Relaxed surfaces of MoCZr2N (Pmma)

Miller indices refer to the conventional cell with roughly a = 4.6 Å, b = 4.6 Å, c = 12.4 Å. A slab's termination, or an adsorbate's site, needn't be the most stable one. Unless it was free, the lattice is the bulk crystal's, which may come from another functional.

A (001) slab (4 C, 4 Mo, 4 N and 8 Zr atoms), relaxed in r2SCAN:
20
Lattice="4.6385 0 0 0 4.6358 0 0 0 25.0858" pbc="T T F"
C 1.16 2.318 7.468
Zr 1.16 0 7.603
N 3.479 0 7.558
Zr 3.479 2.318 7.609
N 3.479 2.318 9.721
C 1.16 0 9.756
Zr 3.479 0 9.873
Zr 1.16 2.318 9.881
Mo 1.16 0 11.911
Mo 3.479 2.318 11.896
Mo 3.479 0 13.175
Mo 1.16 2.318 13.19
Zr 1.16 0 15.212
Zr 3.479 2.318 15.205
C 3.479 0 15.329
N 1.16 2.318 15.365
N 1.16 0 17.528
Zr 3.479 0 17.483
Zr 1.16 2.318 17.476
C 3.479 2.318 17.618

A (001) slab with H added as an adsorbate (8 C, 1 H, 8 Mo, 8 N and 16 Zr atoms), relaxed in r2SCAN with the first 20 atoms held:
41
Lattice="4.6385 4.6358 0 -4.6385 4.6358 0 0 0 25.0858" pbc="T T F"
C 1.16 2.318 6.218
C 1.16 6.954 6.218
N -1.16 4.636 6.308
N 3.479 4.636 6.308
Zr -1.16 2.318 6.359
Zr -3.479 4.636 6.353
Zr 1.16 4.636 6.353
Zr -1.16 6.954 6.359
N -1.16 2.318 8.471
C -3.479 4.636 8.506
C 1.16 4.636 8.506
N -1.16 6.954 8.471
Zr 1.16 2.318 8.631
Zr -1.16 4.636 8.623
Zr 3.479 4.636 8.623
Zr 1.16 6.954 8.631
Mo -1.16 2.318 10.646
Mo -1.16 6.954 10.646
Mo -3.479 4.636 10.661
Mo 1.16 4.636 10.661
Mo 1.164 2.318 11.947
Mo -1.16 4.641 11.932
Mo 3.479 4.63 11.937
Mo 1.155 6.955 11.945
Zr -1.161 2.32 13.935
Zr -3.482 4.641 13.956
Zr 1.161 4.637 13.958
Zr -1.153 6.947 13.959
N 1.162 2.321 14.112
C -1.16 4.639 14.08
C 3.478 4.634 14.088
N 1.16 6.957 14.108
Zr 1.115 2.331 16.203
Zr -1.165 4.606 16.209
Zr 3.476 4.675 16.223
Zr 1.205 6.967 16.196
N -3.481 4.648 16.28
N 1.152 4.651 16.279
C -1.166 2.331 16.386
C -1.175 6.982 16.479
H -0.904 6.596 17.506

A (001) slab with H added as an adsorbate (8 C, 1 H, 8 Mo, 8 N and 16 Zr atoms), relaxed in r2SCAN with the first 20 atoms held:
41
Lattice="4.6385 4.6358 0 -4.6385 4.6358 0 0 0 25.0858" pbc="T T F"
C 1.16 2.318 6.218
C 1.16 6.954 6.218
N -1.16 4.636 6.308
N 3.479 4.636 6.308
Zr -1.16 2.318 6.359
Zr -3.479 4.636 6.353
Zr 1.16 4.636 6.353
Zr -1.16 6.954 6.359
N -1.16 2.318 8.471
C -3.479 4.636 8.506
C 1.16 4.636 8.506
N -1.16 6.954 8.471
Zr 1.16 2.318 8.631
Zr -1.16 4.636 8.623
Zr 3.479 4.636 8.623
Zr 1.16 6.954 8.631
Mo -1.16 2.318 10.646
Mo -1.16 6.954 10.646
Mo -3.479 4.636 10.661
Mo 1.16 4.636 10.661
Mo 1.16 2.318 11.886
Mo -1.16 4.636 11.909
Mo 3.479 4.636 11.909
Mo 1.16 6.954 11.925
Zr -1.132 2.317 13.969
N 1.159 2.317 14.049
Zr 1.16 4.615 13.962
Zr -3.479 4.655 13.962
Zr -1.187 6.953 13.969
C -1.16 4.635 14.058
C 3.479 4.635 14.058
N 1.159 6.953 14.089
Zr -1.161 4.635 16.233
Zr 3.479 4.635 16.233
Zr 1.159 6.953 16.2
C -1.176 2.318 16.288
N -3.479 4.626 16.255
N 1.16 4.643 16.257
C -1.143 6.953 16.287
Zr 1.159 2.318 16.452
H 1.166 2.305 18.364
